Relaxed surfaces of ThN7Y6CaO (P4/mmm)

Miller indices refer to the conventional cell with roughly a = 3.5 Å, c = 19.6 Å. A slab's termination, or an adsorbate's site, needn't be the most stable one. Unless it was free, the lattice is the bulk crystal's, which may come from another functional.

A (001) slab with CaO beyond the crystal's formula (Ca2N7O2ThY6), relaxed in r2SCAN+rVV10:
18
Lattice="3.4812 0 0 0 3.4812 0 0 0 35.2587" pbc="T T F"
Ca 0 0 7.832
O 1.741 1.741 7.899
N 0 0 10.229
Y 1.741 1.741 10.207
Y 0 0 12.622
N 1.741 1.741 12.66
Y 1.741 1.741 15.02
N 0 0 15.113
Th 0 0 17.629
N 1.741 1.741 17.629
N 0 0 20.146
Y 1.741 1.741 20.239
Y 0 0 22.637
N 1.741 1.741 22.599
N 0 0 25.03
Y 1.741 1.741 25.051
Ca 0 0 27.427
O 1.741 1.741 27.36

A (001) slab with Ca3N5ThY6O3 beyond the crystal's formula (Ca6N26O6Th4Y24), relaxed in r2SCAN+rVV10:
66
Lattice="3.4812 0 0 0 6.9624 0 0 0 54.8973" pbc="T T F"
Ca 0 0 7.682
Ca 0 3.481 7.758
O 1.741 1.72 7.927
O 1.741 5.243 7.927
Y 1.741 1.846 10.218
N 0 3.481 10.196
Y 1.741 5.117 10.218
N 1.741 1.738 12.619
N 1.741 5.225 12.619
Y 0 0 12.705
Y 0 3.481 12.676
Y 1.741 1.746 15.041
Y 1.741 5.216 15.041
N 0 0 15.076
N 0 3.481 15.095
Th 0 0 17.627
N 1.741 1.739 17.635
Th 0 3.481 17.629
N 1.741 5.223 17.635
N 0 0 20.138
N 0 3.481 20.143
Y 1.741 1.741 20.238
Y 1.741 5.222 20.238
Y 0 0 22.636
N 1.741 1.74 22.601
Y 0 3.481 22.636
N 1.741 5.222 22.601
N 0 0 25.01
Y 1.741 1.741 25.043
N 0 3.481 25.011
Y 1.741 5.222 25.043
Ca 0 0 27.449
O 1.741 1.74 27.449
Ca 0 3.481 27.449
O 1.741 5.222 27.449
N 0 0 29.887
Y 1.741 1.741 29.855
N 0 3.481 29.887
Y 1.741 5.222 29.855
Y 0 0 32.261
N 1.741 1.74 32.296
Y 0 3.481 32.261
N 1.741 5.222 32.296
Y 1.741 1.741 34.659
Y 1.741 5.222 34.659
N 0 0 34.759
N 0 3.481 34.754
Th 0 0 37.27
N 1.741 1.739 37.262
Th 0 3.481 37.268
N 1.741 5.223 37.262
N 0 0 39.821
N 0 3.481 39.802
Y 1.741 1.746 39.856
Y 1.741 5.216 39.856
Y 0 0 42.192
Y 0 3.481 42.222
N 1.741 1.738 42.279
N 1.741 5.225 42.279
Y 1.741 1.846 44.679
N 0 3.481 44.701
Y 1.741 5.117 44.679
O 1.741 1.72 46.97
O 1.741 5.243 46.97
Ca 0 3.481 47.139
Ca 0 0 47.215
